Relaxed structures: Fd-3m CoCr2O4(100) on Fd-3m Ge(100)

1 cell of CoCr2O4(100) on 2 of Ge(100), with [01-1] along [001]; the film is strained by −3.6% and −3.6% in the plane and +4.5% along its normal. The learned potential PET-MAD placed the film on the substrate, for up to three pairs of terminations. DFT then relaxed up to 6 Å on each side of the interface, with the rest of the substrate held and the rest of the film rigid, and the same atoms of each slab alone.

The interface (9 Co, 18 Cr, 32 Ge, 4 H and 36 O atoms), relaxed in r2SCAN+rVV10:
99
Lattice="4.0008 4.0008 0 -4.0008 4.0008 0 0 0 57.6" pbc="T T F"
H -1.188 2.007 6.999
H 1.194 2.016 6.994
H -1.188 6.008 6.999
H 1.194 6.016 6.994
Ge 0.005 2.009 7.939
Ge 0.005 6.01 7.939
Ge 0.003 0.008 9.316
Ge 0.003 4.009 9.316
Ge -1.997 4.005 10.725
Ge 2.004 4.005 10.725
Ge -2 2.005 12.146
Ge 2.001 2.005 12.146
Ge 0 2 13.563
Ge 0 6.001 13.563
Ge 0 0 14.977
Ge 0 4.001 14.977
Ge -2 4.001 16.392
Ge 2 4.001 16.392
Ge -2 2 17.806
Ge 2 2 17.806
Ge 0 2 19.221
Ge 0 6.001 19.221
Ge 0 0 20.635
Ge 0 4.001 20.635
Ge -2 4.001 22.05
Ge 2 4.001 22.05
Ge -2 2 23.464
Ge 2 2 23.464
Ge 0.018 6 24.837
Ge 0.006 1.992 24.937
Ge 0.093 4.069 26.302
Ge 0.046 7.917 26.322
Ge -1.911 4.028 27.698
Ge 2.065 3.95 27.812
Ge -1.277 2.027 28.981
Ge 1.422 1.931 29.16
O 1.708 6.23 30.462
O -1.675 5.688 30.712
Cr 0.307 4.952 31.157
Co -1.269 3.119 31.782
O 1.819 4.115 32.429
Cr 1.86 2.152 32.628
O -0.211 6.258 32.725
Cr 3.77 4.156 32.815
O -0.112 2.111 32.87
O -2.285 4.226 32.952
Co 0.899 5.142 33.836
O -0.138 0.271 34.748
O 1.772 2.17 34.683
Cr -0.159 2.221 34.883
Cr -2.174 4.218 34.904
O -2.108 2.262 35.067
O -0.225 4.157 35.063
Co 2.817 3.181 35.962
O -0.207 2.278 36.899
O -2.11 4.137 36.899
Cr -2.159 2.208 37.04
Cr -0.159 4.208 37.041
O 1.795 4.279 37.183
O -0.11 6.138 37.182
Co 0.841 1.207 38.125
O -0.088 4.257 39.069
O 1.771 6.16 39.068
Cr 1.842 4.208 39.21
Cr -0.159 6.208 39.209
O 1.912 2.256 39.35
O 3.771 4.159 39.35
Co -1.161 3.208 40.294
O 1.891 4.137 41.236
O -0.207 6.279 41.236
Cr -0.159 0.207 41.378
Cr 1.842 2.208 41.378
O -0.11 2.138 41.519
O -2.206 4.279 41.52
Co 0.841 5.208 42.462
O -0.088 0.256 43.407
O 1.771 2.159 43.405
Cr -0.159 2.207 43.546
Cr -2.159 4.208 43.547
O -2.089 2.256 43.687
O -0.229 4.159 43.687
Co 2.783 3.264 44.626
O -0.219 2.265 45.571
O -2.099 4.127 45.592
Cr -2.143 2.184 45.707
Cr -0.144 4.199 45.728
O -0.092 6.171 45.782
O 1.763 4.298 45.893
Co 0.745 1.144 46.817
O -0.149 4.355 47.729
Cr -0.247 6.322 47.672
O 1.703 6.198 47.884
O 1.875 2.219 48.018
O 3.665 4.136 48.066
Cr 1.764 4.268 48.209
Co -1.481 3.587 48.943
Cr 1.592 2.119 49.968
O 1.32 3.842 50.019
O -2.065 4.502 50.442

The strained slab of Fd-3m CoCr2O4(100) alone (9 Co, 18 Cr and 36 O atoms), relaxed in r2SCAN+rVV10:
63
Lattice="4.0008 4.0008 0 -4.0008 4.0008 0 0 0 33.6" pbc="T T F"
O -2.086 2.141 7.03
O -1.155 5.152 7.435
Cr 0.63 5.231 7.782
Co -1.13 3.259 8.064
O 2.018 4.086 8.935
Cr 2.062 2.068 9.104
Cr -0.076 0.179 9.31
O 0.039 2.135 9.275
O -0.002 6.244 9.306
O -2.148 4.186 9.495
Co 1.12 5.071 10.377
O -0.016 0.288 11.232
O 1.904 2.178 11.173
Cr -0.023 2.238 11.346
Cr -2.046 4.221 11.412
O -1.966 2.267 11.573
O -0.091 4.163 11.562
Co 2.957 3.177 12.457
O -0.064 2.278 13.395
O -1.968 4.138 13.396
Cr -2.017 2.208 13.537
Cr -0.016 4.208 13.537
O 1.937 4.28 13.679
O 0.033 6.139 13.678
Co 0.984 1.207 14.621
O -2.087 2.159 15.564
O 0.055 4.257 15.566
Cr 1.985 4.208 15.706
Cr -0.016 6.208 15.705
O -0.087 0.158 15.846
O 2.055 2.257 15.846
Co -1.018 3.208 16.79
O 2.033 4.138 17.733
O -0.064 6.279 17.733
Cr -0.016 0.208 17.874
Cr 1.984 2.208 17.874
O 0.033 2.138 18.015
O -2.064 4.28 18.016
Co 0.984 5.208 18.958
O 0.055 0.256 19.903
O 1.914 2.159 19.901
Cr -0.016 2.207 20.042
Cr -2.016 4.208 20.043
O -1.946 2.257 20.183
O -0.087 4.159 20.183
Co 2.926 3.265 21.122
O -0.076 2.266 22.067
O -1.956 4.128 22.088
Cr -2.001 2.185 22.203
Cr -0.001 4.199 22.224
O 0.05 6.171 22.279
O 1.906 4.298 22.389
Co 0.888 1.145 23.313
O -0.006 4.356 24.225
Cr -0.104 6.322 24.168
O -2.155 2.197 24.38
O 2.018 2.22 24.514
O 3.807 4.137 24.562
Cr 1.907 4.268 24.705
Co -1.339 3.587 25.439
Cr 1.735 2.12 26.464
O 1.463 3.843 26.515
O -1.922 4.502 26.939

The interface (9 Co, 18 Cr, 32 Ge, 4 H and 36 O atoms), relaxed in r2SCAN+rVV10:
99
Lattice="4.0008 4.0008 0 -4.0008 4.0008 0 0 0 57.6" pbc="T T F"
H -1.188 2.007 6.973
H 1.194 2.016 6.968
H -1.188 6.008 6.973
H 1.194 6.016 6.968
Ge 0.005 2.009 7.912
Ge 0.005 6.01 7.912
Ge 0.003 0.008 9.29
Ge 0.003 4.009 9.29
Ge -1.997 4.005 10.699
Ge 2.004 4.005 10.699
Ge -2 2.005 12.12
Ge 2.001 2.005 12.12
Ge 0 2 13.536
Ge 0 6.001 13.536
Ge 0 0 14.951
Ge 0 4.001 14.951
Ge -2 4.001 16.365
Ge 2 4.001 16.365
Ge -2 2 17.78
Ge 2 2 17.78
Ge 0 2 19.194
Ge 0 6.001 19.194
Ge 0 0 20.609
Ge 0 4.001 20.609
Ge -2 4.001 22.023
Ge 2 4.001 22.023
Ge -2 2 23.438
Ge 2 2 23.438
Ge 0.004 1.98 24.838
Ge -0.021 5.988 24.918
Ge 0.004 0.037 26.33
Ge -0.086 3.916 26.316
Ge 1.944 4.054 27.681
Ge -2.05 3.866 27.876
Ge -1.53 6.069 29.052
Ge 1.239 5.857 29.293
O 1.004 1.75 30.341
O 3.006 3.348 30.547
Cr -0.706 1.131 30.686
Co 1.943 2.46 31.839
O -1.037 1.563 32.544
O -2.908 3.429 32.729
Cr 1.001 5.538 32.772
Cr -1.047 3.498 32.886
O 0.924 3.577 32.999
O -0.948 5.435 33.007
Co 0.01 0.494 33.854
O -0.944 3.557 34.833
O 0.955 5.462 34.794
Cr 1.006 3.515 34.973
Cr -0.994 5.516 34.984
O 1.05 1.562 35.132
O 2.951 3.467 35.132
Co -2.015 2.502 36.052
O 1.049 3.445 36.979
O -1.048 5.587 36.979
Cr 1 1.516 37.12
Cr 3 3.516 37.12
O -0.951 1.445 37.261
O -3.048 3.587 37.262
Co -0.001 4.515 38.205
O 0.929 1.467 39.147
O 3.071 3.564 39.149
Cr -1.001 1.515 39.288
Cr -3.001 3.515 39.29
O -1.071 3.467 39.43
O 1.07 5.565 39.43
Co 1.998 2.515 40.373
O -1.048 1.586 41.316
O -2.952 3.445 41.316
Cr -1.001 3.516 41.457
Cr 1 5.516 41.457
O 0.952 3.587 41.599
O -0.951 5.446 41.598
Co -0.001 0.515 42.542
O -0.93 3.564 43.486
O 0.929 5.468 43.485
Cr 1 3.515 43.627
Cr -1.001 5.515 43.626
O 1.07 1.564 43.767
O 2.93 3.467 43.767
Co -2.05 2.564 44.708
O 1.055 3.436 45.659
O -1.059 5.575 45.655
Cr 1.027 1.492 45.79
Cr 3.007 3.527 45.791
O -0.909 1.509 45.88
O -3.072 3.603 45.974
Co -0.114 4.408 46.888
O 2.984 3.671 47.735
Cr -1.034 1.635 47.795
O 1.067 5.5 48.041
O 0.874 1.46 48.056
Cr -3.147 3.495 48.216
O -1.221 3.458 48.213
Co 1.999 2.726 49.175
Cr 0.519 5.141 49.874
O -0.055 6.805 49.942
O 1.024 3.637 50.498

The strained slab of Fd-3m CoCr2O4(100) alone (9 Co, 18 Cr and 36 O atoms), relaxed in r2SCAN+rVV10:
63
Lattice="4.0008 4.0008 0 -4.0008 4.0008 0 0 0 33.6" pbc="T T F"
O 0.9 1.411 7.042
O 1.832 4.42 7.447
Cr -0.384 0.499 7.794
Co 1.858 2.527 8.076
O -2.996 3.354 8.947
Cr 1.048 5.337 9.116
O -1.016 1.511 9.317
Cr -1.09 3.448 9.322
O -0.975 5.404 9.287
O 0.84 3.454 9.507
Co 0.107 0.338 10.389
O -1.029 3.557 11.245
O 0.89 5.447 11.185
Cr 0.941 3.489 11.424
Cr -1.036 5.507 11.358
O 1.022 1.535 11.585
O 2.896 3.431 11.574
Co -2.058 2.445 12.469
O 1.02 3.406 13.408
O -1.078 5.547 13.407
Cr 0.971 1.476 13.549
Cr 2.971 3.477 13.549
O -0.981 1.406 13.69
O -3.077 3.548 13.691
Co -0.03 4.476 14.633
O 0.9 1.428 15.576
O 3.042 3.525 15.578
Cr -1.03 1.476 15.717
Cr -3.03 3.476 15.718
O -1.1 3.428 15.858
O 1.041 5.526 15.858
Co 1.969 2.476 16.802
O -1.078 1.547 17.745
O -2.981 3.406 17.745
Cr -1.03 3.477 17.886
Cr 0.971 5.477 17.886
O 0.923 3.548 18.028
O -0.981 5.407 18.027
Co -0.03 0.475 18.97
O -0.959 3.525 19.915
O 0.9 5.428 19.913
Cr 0.971 3.476 20.055
Cr -1.03 5.476 20.054
O 1.041 1.525 20.195
O 2.9 3.427 20.195
Co -2.079 2.525 21.136
O 1.026 3.397 22.088
O -1.087 5.536 22.084
Cr 0.998 1.453 22.219
Cr 2.978 3.488 22.22
O -0.938 1.47 22.309
O -3.101 3.564 22.403
Co -0.143 4.369 23.317
Cr -1.063 1.596 24.223
O 2.955 3.632 24.163
O 0.845 1.421 24.484
O 1.038 5.461 24.469
O -1.25 3.418 24.642
Cr -3.176 3.456 24.645
Co 1.97 2.687 25.603
Cr 0.49 5.102 26.303
O -0.084 6.766 26.371
O 0.995 3.598 26.926
